Relaxed structures: amorphous C65Si30N5 at 2.896 g/cm³

A learned potential made each cell by melting and quenching, and DFT then relaxed it at 0 K.

A cell of the glass, at a fixed density (C64N4Si30), relaxed in r2SCAN+rVV10:
98
Lattice="9.8511 0 0 0 9.8511 0 0 0 9.8511" pbc="T T T"
Si 4.556 8.767 0.044
C 7.969 2.556 0.052
C 3.983 6.965 0.264
C 9.395 7.64 0.381
C 0.771 1.418 0.484
C 6.894 0.326 0.637
C 6.451 8.767 0.642
C 0.043 8.954 0.82
Si 6.583 5.475 0.971
N 5.011 2.505 1.419
C 4.35 6.285 1.563
C 3.618 9.698 1.567
Si 1.672 4.073 1.685
C 0.389 1.639 1.833
Si 8.318 3.358 1.769
Si 4.813 4.224 1.828
Si 6.219 1.384 1.925
C 8.125 5.196 1.937
Si 9.45 6.492 1.882
C 5.746 6.682 2.088
C 6.183 8.138 2.09
C 9.695 9.157 2.172
Si 3.761 1.75 2.345
C 0.229 3.042 2.269
C 1.27 5.776 2.316
Si 2.796 6.898 2.44
C 2.728 8.784 2.388
C 9.699 0.611 2.625
N 3.097 3.5 2.603
Si 5.066 9.47 2.83
C 7.349 2.252 3.007
C 9.227 7.995 2.993
Si 6.965 5.545 3.391
Si 7.465 8.401 3.487
N 5.572 4.441 3.613
C 2.639 9.262 3.733
Si 8.315 0.865 3.83
Si 9.731 3.221 4.133
C 3.086 6.404 4.242
Si 6.148 2.85 4.288
Si 1.437 5.569 4.278
C 4.383 1.969 4.415
C 4.001 9.455 4.383
Si 3.205 3.399 4.457
C 1.533 9.304 4.598
C 8.211 4.338 4.652
C 6.998 6.986 4.663
Si 0.106 8.136 4.688
Si 4.485 5.327 4.824
C 1.478 3.718 4.892
Si 3.924 7.758 5.132
C 9.219 1.701 5.259
C 4.135 0.769 5.381
C 5.591 6.934 5.4
C 0.317 6.448 5.467
C 7.457 3.372 5.639
Si 8.317 5.941 5.565
C 1.564 0.338 5.693
C 0.211 0.793 6.14
C 2.78 0.909 6.241
C 8.567 2.565 6.245
Si 8.841 9.083 6.418
Si 0.889 3.609 6.657
C 6.745 4.061 6.689
Si 5.357 0.637 6.948
C 7.233 5.341 7.008
Si 1.21 5.783 7.06
C 7.266 0.041 7.195
Si 5.808 7.545 7.208
Si 3.072 8.343 7.213
C 2.631 1.757 7.384
C 4.96 2.425 7.54
C 5.652 3.654 7.484
C 0.167 1.264 7.576
C 7.361 8.416 7.616
C 8.599 2.096 7.675
C 0.207 8.682 7.762
C 1.294 2.151 7.915
C 3.629 2.584 7.966
C 6.181 5.914 7.995
C 4.612 9.002 7.99
C 5.157 4.844 8.109
C 7.693 1.024 8.151
C 2.336 6.915 8.211
N 0.022 5.771 8.319
C 0.324 0.015 8.415
Si 8.435 4.954 8.47
C 3.913 4.913 8.741
C 8.499 3.138 8.776
C 3.163 3.725 8.813
Si 0.578 7.275 8.826
C 3.382 6.261 9.092
C 7.119 6.022 9.217
C 1.315 2.407 9.41
Si 7.651 7.789 9.385
C 7.504 1.164 9.546
C 0.474 0.144 9.828
C 2.086 3.502 9.769

A cell of the glass, at a fixed density (C66N6Si30), relaxed in r2SCAN+rVV10:
102
Lattice="9.9526 0 0 0 9.9526 0 0 0 9.9526" pbc="T T T"
C 9.279 2.815 0.062
C 2.977 3.646 0.422
C 2.464 4.95 0.473
Si 7.605 2.811 0.715
C 3.823 7.043 0.69
Si 8.146 8.444 0.703
C 6.434 9.302 0.679
C 4.484 1.414 0.923
Si 4.482 8.768 0.86
C 7.567 5.622 1.091
C 2.527 2.719 1.44
C 5.652 4.982 1.437
C 9.367 9.821 1.42
Si 1.228 9.252 1.49
C 3.238 1.53 1.629
C 6.967 4.358 1.629
C 7.978 6.852 1.733
Si 6.036 0.824 1.807
Si 9.907 6.306 1.842
Si 3.168 5.83 2.005
C 4.753 4.999 2.45
N 0.985 7.725 2.384
C 2.748 0.37 2.507
C 7.392 2.144 2.47
C 3.932 9.261 2.673
Si 1.372 3.257 2.914
C 7.17 3.625 2.971
C 9.839 4.756 3.051
C 5.169 0.03 3.167
Si 8.956 9.943 3.22
Si 7.235 7.207 3.384
C 7.991 1.479 3.701
C 8.37 4.319 3.745
C 4.898 4.404 3.799
C 2.65 6.074 3.803
N 5.542 7.23 3.917
N 8.02 8.631 3.907
Si 1.796 1.083 4.03
C 6.002 3.481 3.962
Si 3.842 7.753 3.967
Si 1.184 8.11 4.113
C 5.586 0.385 4.356
Si 3.114 4.318 4.373
C 7.66 5.623 4.35
C 0.471 9.786 4.37
Si 0.891 5.383 4.539
C 6.833 1.278 4.736
Si 9.212 2.744 4.781
Si 5.817 5.756 4.802
C 5.957 2.506 4.924
C 0.351 6.916 5.332
C 2.817 8.532 5.282
C 4.814 0.485 5.642
C 4.775 2.041 5.644
Si 8.124 8.996 5.59
C 2.513 1.292 5.843
C 0.381 3.99 5.795
Si 8.574 6.31 5.801
C 9.836 9.828 5.804
C 3.526 2.451 5.991
C 3.352 9.879 5.991
C 7.205 0.619 6.097
C 9.704 1.338 6.206
C 2.907 3.798 6.243
N 5.292 6.083 6.405
N 7.612 7.601 6.427
C 5.923 0.082 6.548
Si 1.618 7.656 6.554
C 1.294 1.762 6.686
C 1.399 3.375 6.713
Si 8.85 4.387 6.958
C 8.401 1.356 7.119
C 0.351 8.991 7.051
Si 3.922 5.305 7.203
Si 6.199 7.327 7.344
C 7.885 2.752 7.374
C 5.642 9.134 7.62
C 2.945 6.937 7.681
Si 3.765 8.981 7.759
C 9.365 9.032 8.127
C 1.388 1.779 8.198
C 6.783 2.946 8.211
C 1.032 3.122 8.248
C 8.465 0.334 8.34
C 6.301 4.26 8.439
C 4.782 4.506 8.721
C 9.354 4.983 8.694
Si 6.66 0.123 8.961
N 6.384 6.807 8.971
C 9.93 3.659 9.126
Si 7.513 5.43 9.126
C 9.162 8.052 9.139
C 1.255 0.766 9.217
C 6.251 1.96 9.21
Si 2.465 6.527 9.434
C 4.126 3.391 9.508
Si 0.18 6.528 9.48
C 3.398 9.483 9.469
C 4.884 2.272 9.801
C 2.04 9.726 9.786
Si 9.515 1.003 9.875
Si 5.115 5.952 9.89

A cell of the glass, at a fixed density (C64N4Si30), relaxed in r2SCAN+rVV10:
98
Lattice="9.8511 0 0 0 9.8511 0 0 0 9.8511" pbc="T T T"
N 8.814 8.251 0.315
C 5.619 0.79 0.474
N 1.169 6.103 0.517
Si 2.782 9.831 0.528
Si 2.624 5.11 0.778
Si 4.338 7.647 0.821
C 2.663 1.835 0.87
C 6.087 2.15 0.92
Si 9.608 5.141 0.853
Si 7.42 7.637 1.043
C 7.564 2.57 1.138
Si 0.929 2.517 1.182
Si 5.529 4.708 1.2
C 5.03 2.926 1.42
C 4.151 5.919 1.494
Si 0.138 8.777 1.495
C 8.048 5.944 1.567
Si 8.888 1.135 1.691
C 3.781 2.113 1.926
C 3.672 8.96 1.984
Si 4.837 0.574 2.205
C 1.744 3.965 2.265
C 0.383 4.308 2.397
C 6.928 5.13 2.421
N 6.991 8.38 2.6
C 0.85 7.886 2.857
Si 7.551 3.453 3.051
Si 4.186 5.862 3.326
Si 8.728 5.998 3.334
Si 2.56 8.392 3.336
Si 7.546 0.031 3.427
Si 3.001 3.034 3.371
C 5.97 0.939 3.53
C 9.288 4.168 3.484
C 0.474 6.805 3.629
Si 5.989 7.473 3.736
C 6.998 5.954 3.89
C 4.265 4.159 4.015
C 2.837 6.734 4.205
C 1.495 6.103 4.384
C 0.124 3.955 4.754
C 6.856 3.352 4.869
Si 5.11 0.514 5.018
C 1.262 4.872 5.026
C 8.498 9.806 5.031
C 2.416 2.081 5.101
C 5.323 8.445 5.225
Si 6.474 5.066 5.413
Si 2.221 9.443 5.359
C 0.091 2.856 5.591
Si 3.993 7.128 5.608
C 3.324 1.111 5.678
C 6.979 2.326 5.805
Si 3.992 4.088 5.807
C 9.114 8.715 5.779
Si 8.623 1.473 6.064
C 1.476 2.794 6.148
C 2.098 4.241 6.066
C 0.658 8.702 6.072
C 4.851 5.627 6.304
C 8.194 7.799 6.355
C 5.867 1.825 6.542
C 2.839 8.144 6.63
Si 6.516 8.551 6.679
C 8.461 6.512 6.843
C 1.439 7.746 6.76
C 4.64 2.647 6.974
C 7.412 5.514 7.021
C 3.646 1.434 7.139
C 9.66 5.916 7.295
C 5.954 0.566 7.402
C 1.455 2.532 7.64
C 9.432 4.545 7.63
C 1.079 6.603 7.592
C 8.033 4.413 7.752
C 4.514 0.383 7.918
Si 1.98 4.921 7.852
Si 5.783 5.877 7.901
C 8.377 0.741 7.978
Si 4.003 8.422 7.993
C 2.574 1.905 8.104
C 5.73 7.688 8.227
C 0.571 3.659 8.332
C 7.082 0.406 8.365
Si 4.475 3.468 8.767
C 7.404 3.89 8.887
C 3.28 4.765 8.99
C 6.045 4.476 9.188
Si 1.488 7.427 9.304
Si 9.255 0.012 9.444
C 4.263 0.729 9.396
C 3.354 1.966 9.373
N 3.214 7.747 9.353
C 9.757 3.445 9.708
C 6.005 8.209 9.684
C 6.505 9.674 9.656
C 8.225 3.227 9.833
C 1.155 9.206 9.804

A cell of the glass, at a fixed density (C66N6Si30), relaxed in r2SCAN+rVV10:
102
Lattice="9.9526 0 0 0 9.9526 0 0 0 9.9526" pbc="T T T"
C 8.201 0.238 0.001
Si 1.17 1.287 0.096
Si 5.52 7.455 0.22
C 9.65 7.584 0.201
C 0.485 3.027 0.336
C 3.487 9.517 0.3
C 4.255 6.132 0.537
C 7.301 7.308 0.498
C 4.067 2.105 0.624
C 4.747 9.159 0.667
C 2.949 0.986 0.774
C 4.704 4.646 0.794
C 3.539 3.558 1.012
Si 0.782 6.33 1.024
C 5.775 0.21 1.136
C 8.879 0.192 1.277
C 0.329 0.408 1.372
C 5.344 1.622 1.431
Si 6.772 3.01 1.52
Si 8.484 7.847 1.755
C 5.789 4.522 1.869
N 9.879 5.179 2.066
N 1.903 7.271 2.099
Si 9.798 3.406 2.159
Si 3.426 6.402 2.164
C 2.511 1.023 2.336
C 2.975 3.603 2.416
C 1.141 0.337 2.456
C 8.295 9.566 2.477
N 8.143 2.837 2.612
C 2.265 2.502 2.886
C 5.939 5.41 2.905
C 2.983 4.856 3.076
C 4.966 6.442 3.15
Si 6.384 9.553 3.221
C 3.596 0.452 3.275
Si 9.237 6.251 3.339
C 4.342 9.147 3.47
C 0.998 2.837 3.599
Si 1.196 7.716 3.648
C 9.134 9.439 3.661
C 0.635 9.762 3.698
Si 7.814 2.345 4.277
Si 7.235 5.386 4.296
C 3.853 8.175 4.35
C 2.961 4.997 4.537
C 4.653 6.896 4.517
C 7.177 8.352 4.483
C 3.529 0.836 4.632
C 6.573 0.975 4.66
C 8.525 8.679 4.695
C 1.11 0.479 4.917
C 0.971 3.51 4.904
C 2.491 8.018 4.984
C 3.878 5.82 5.219
C 7.238 3.856 5.314
C 2.372 0.829 5.383
C 1.984 4.349 5.386
Si 6.288 7.13 5.438
C 9.122 1.807 5.587
Si 5.033 1 5.659
C 9.851 3.123 5.926
C 0.146 0.569 5.989
N 4.467 2.589 6.178
Si 7.62 1.017 6.318
C 2.258 8.085 6.335
Si 9.371 8.794 6.351
Si 5.883 3.479 6.469
Si 8.474 4.125 6.759
C 2.411 0.832 6.919
C 2.085 4.753 6.863
Si 3.729 5.688 7.032
C 0.922 7.791 7.096
N 4.988 9.65 7.055
C 0.907 0.935 7.276
N 6.654 2.029 7.272
Si 3.303 9.201 7.415
Si 0.678 2.754 7.545
C 8.958 5.764 7.488
C 8.088 9.583 7.529
Si 3.491 2.288 7.563
C 5.394 4.904 7.605
Si 0.835 5.95 7.694
Si 6.275 6.599 7.753
C 2.256 3.555 7.891
Si 6.319 9.096 8.121
C 8.067 6.475 8.254
C 0.398 0.354 8.6
C 8.871 0.205 8.715
C 8.327 3.473 8.708
Si 6.31 1.764 8.93
Si 0.924 8.53 8.949
C 9.624 3.225 9.015
C 4.564 2.262 9.096
Si 3.164 6.703 9.115
Si 5.449 4.001 9.18
C 2.808 8.626 9.201
C 1.611 5.746 9.456
C 8.332 7.111 9.541
C 7.157 3.309 9.606
Si 2.05 3.985 9.715
C 6.734 0.159 9.824

A cell of the glass, at a fixed density (C64N4Si30), relaxed in r2SCAN+rVV10:
98
Lattice="9.8511 0 0 0 9.8511 0 0 0 9.8511" pbc="T T T"
C 5.305 2.082 0.469
Si 0.714 4.549 0.516
Si 7.136 1.782 0.585
Si 4.202 3.546 0.592
C 7.791 5.849 0.62
Si 4.214 6.353 0.605
C 0.418 7.815 0.593
C 5.729 7.407 0.853
C 5.104 8.673 0.863
C 7.111 7.035 1.184
C 9.112 5.611 1.284
C 1.135 8.918 1.336
C 5.542 9.825 1.534
C 6.921 0.211 1.62
C 4.673 1.207 1.608
Si 2.746 1.451 1.62
C 9.509 7.039 1.649
C 8.137 7.803 1.72
Si 9.711 0.5 1.761
Si 8.29 2.927 2.2
Si 1.479 3.236 2.171
C 8.045 9.238 2.164
C 4.434 4.222 2.297
C 8.826 4.682 2.403
C 3.799 5.631 2.438
C 1.533 8.133 2.599
C 0.008 2.085 2.761
C 0.643 7.112 2.815
Si 6.085 3.988 3.141
N 7.065 2.613 3.443
Si 2.26 4.929 3.429
C 2.652 0.754 3.474
Si 4.341 1.557 3.509
C 4.328 3.418 3.671
C 9.217 5.055 3.792
C 0.7 6.002 3.839
Si 4.852 6.391 3.887
Si 2.756 8.746 3.853
C 6.573 5.534 3.979
C 4.583 8.2 3.974
Si 7.499 8.88 4.104
C 0.088 2.451 4.241
C 7.955 5.988 4.155
C 5.573 9.093 4.285
C 9.584 3.81 4.665
C 3.412 4.105 4.721
C 8.245 7.254 4.662
Si 1.764 1.729 4.79
C 5.225 0.599 4.871
Si 6.733 1.691 4.924
N 7.974 0.438 4.984
N 2.075 8.085 5.332
C 4.239 5.241 5.37
Si 0.994 6.784 5.582
Si 9.296 1.266 5.674
C 2.747 3.058 5.672
Si 6.027 4.733 5.664
N 1.019 0.672 5.966
C 9.647 4.085 6.006
C 9.085 7.181 5.977
C 6.605 2.968 6.319
Si 4.042 0.507 6.587
Si 8.644 5.462 6.639
Si 1.972 9.23 6.612
C 3.575 2.311 6.744
Si 1.487 3.839 6.887
C 6.804 5.814 6.892
C 6.822 7.326 6.942
C 8.153 7.874 6.936
C 1.773 5.742 6.981
Si 3.615 5.897 6.979
Si 8.177 2.475 7.327
C 5.725 8.051 7.446
Si 5.178 2.785 7.529
C 4.421 7.393 7.726
C 8.397 8.982 7.718
C 5.991 9.323 8.024
C 9.632 9.543 8.223
C 7.297 9.747 8.192
C 6.554 5.477 8.341
C 1.108 8.805 8.304
C 8.951 5.071 8.414
C 4.764 0.181 8.477
Si 2.872 2.499 8.573
C 9.007 3.573 8.562
Si 0.834 5.872 8.571
Si 4.858 4.847 8.651
C 7.841 1.14 8.787
C 9.3 0.818 8.907
C 4.823 1.611 8.943
C 3.897 7.642 8.985
C 7.676 5.466 9.141
C 0.68 7.572 9.126
C 9.739 3.068 9.602
C 4.072 8.983 9.554
C 1.828 1.414 9.737
Si 2.2 9.487 9.698
C 0.266 1.609 9.816

A cell of the glass, at a fixed density (C66N6Si30), relaxed in r2SCAN+rVV10:
102
Lattice="9.9526 0 0 0 9.9526 0 0 0 9.9526" pbc="T T T"
C 7.332 5.661 0.197
C 0.078 3.71 0.294
C 3.9 5.323 0.259
Si 4.109 1.069 0.383
C 0.639 7.783 0.447
C 4.159 9.073 0.425
C 2.347 1.677 0.467
C 1.69 8.894 0.455
Si 9.276 1.994 0.582
C 7.544 2.629 0.638
Si 1.991 3.513 0.603
C 6.131 6.717 0.583
N 6.919 9.749 0.643
Si 8.388 8.906 1.066
Si 8.256 4.3 1.181
Si 6.688 1.327 1.551
C 3.421 5.501 1.622
N 5.004 1.797 1.678
C 0.357 7.601 1.914
C 2.024 9.185 1.976
Si 1.77 1.03 2.062
Si 3.757 8.504 2.058
C 9.923 1.379 2.229
C 2.83 4.279 2.184
C 3.452 6.702 2.329
C 8.001 7.613 2.338
Si 6.257 7.144 2.453
C 9.176 7.049 2.67
Si 4.076 2.67 2.842
C 1.122 8.365 2.76
C 8.58 4.232 3.073
C 5.268 8.696 3.085
C 7.228 0.681 3.173
N 2.848 1.598 3.233
C 2.345 4.412 3.516
C 9.56 1.422 3.604
C 6.229 9.76 3.571
C 3.158 6.676 3.715
C 9.677 4.902 3.756
C 9.713 6.262 3.82
C 5.996 6.044 3.886
C 7.846 3.559 4.021
C 8.323 0.808 4.071
N 4.917 3.229 4.167
C 1.038 8.334 4.17
Si 6.234 4.293 4.281
C 2.766 5.49 4.294
Si 0.958 3.793 4.542
C 5.162 8.262 4.586
Si 2.275 1.159 4.746
C 0.487 2 4.664
C 0.438 7.152 4.824
C 6.229 9.247 4.846
C 5.623 6.864 4.911
C 1.966 9.258 4.937
Si 3.364 8.037 5.032
C 8.369 0.146 5.337
C 7.268 9.293 5.732
Si 4.483 3.368 5.933
C 3.189 2.02 6.031
Si 8.194 3.247 6.037
N 6.18 4.256 6.026
C 9.766 2.009 6.051
Si 2.872 5.081 6.08
C 0.478 6.858 6.22
C 9.467 0.528 6.299
C 1.208 4.401 6.294
C 8.737 5.001 6.449
C 5.593 6.688 6.377
Si 1.134 9.487 6.561
C 0.178 5.446 6.759
C 6.379 5.457 6.846
C 7.819 5.897 6.817
Si 3.784 6.904 7.016
Si 6.605 8.17 7.045
Si 0.915 2.929 7.34
C 0.692 7.858 7.343
C 2.571 1.93 7.386
C 7.384 2.359 7.51
C 8.008 7.187 7.637
C 2.286 0.444 7.741
C 7.155 0.997 7.77
Si 8.778 0.14 7.944
Si 3.574 8.986 7.983
C 9.252 8.189 8.072
C 5.465 9.183 8.081
C 5.851 0.635 8.199
Si 3.884 3.066 8.221
C 0.099 5.351 8.343
Si 6.109 5.045 8.724
C 0.212 4.022 8.794
C 5.092 1.651 8.887
Si 6.501 2.875 9.035
Si 1.777 6.911 8.954
N 9.699 0.942 9.198
Si 8.637 6.387 9.155
Si 1.415 0.495 9.375
C 3.235 4.282 9.47
C 9.297 8.008 9.649
C 2.944 8.419 9.645
C 5.005 6.022 9.76
Si 5.839 8.576 9.877
